Relaxed structures from a DFT study of an adlayer of atomic I on W(110)

They can include metastable forms and reference structures, such as a clean host or a free molecule. Learned potentials proposed many of the starting structures, and made any amorphous part.

A slab (I9W64), relaxed in rev-vdW-DF2 with the first 32 atoms held:
73
Lattice="10.9878 0 0 -3.6626 10.3594 0 0 0 22.5" pbc="T T F"
W 0 0 6
W 2.747 0 6
W 5.494 0 6
W 8.241 0 6
W -0.916 2.59 6
W 1.831 2.59 6
W 4.578 2.59 6
W 7.325 2.59 6
W -1.831 5.18 6
W 0.916 5.18 6
W 3.663 5.18 6
W 6.41 5.18 6
W -2.747 7.769 6
W 0 7.769 6
W 2.747 7.769 6
W 5.494 7.769 6
W 0.916 1.295 8.243
W 3.663 1.295 8.243
W 6.41 1.295 8.243
W 9.156 1.295 8.243
W 0 3.885 8.243
W 2.747 3.885 8.243
W 5.494 3.885 8.243
W 8.241 3.885 8.243
W -0.916 6.475 8.243
W 1.831 6.475 8.243
W 4.578 6.475 8.243
W 7.325 6.475 8.243
W -1.831 9.064 8.243
W 0.916 9.064 8.243
W 3.663 9.064 8.243
W 6.41 9.064 8.243
W 2.735 0.017 10.487
W 8.23 0.007 10.485
W -0.899 2.576 10.466
W 1.827 2.587 10.466
W 4.588 2.598 10.518
W 7.324 2.597 10.479
W -1.815 5.192 10.47
W 0.901 5.169 10.464
W 3.677 5.18 10.493
W 6.399 5.185 10.501
W -2.734 7.764 10.48
W -0.01 7.768 10.488
W 2.747 7.763 10.473
W 5.48 7.767 10.509
W 1.834 10.351 10.497
W 7.324 10.353 10.48
W 3.612 1.308 12.649
W 9.16 1.26 12.621
W 0.039 3.864 12.639
W 8.235 3.871 12.591
W 1.837 6.487 12.575
W -1.872 9.07 12.649
W 0.941 9.104 12.648
W 6.374 1.304 12.748
W 2.737 3.905 12.668
W 5.46 3.874 12.748
W 7.349 6.447 12.658
W 4.617 6.505 12.746
W 6.459 9.049 12.655
W 3.698 9.084 12.732
W 0.924 1.302 12.784
W -0.918 6.47 12.799
I 4.783 0.377 15.008
I 7.21 3.024 14.983
I 2.796 7.406 14.957
I 5.272 10.077 14.969
I -0.299 4.785 15.189
I 6.331 6.539 15.232
I -1.391 8.143 15.184
I 3.656 3.885 15.262
I 1.039 1.303 15.529
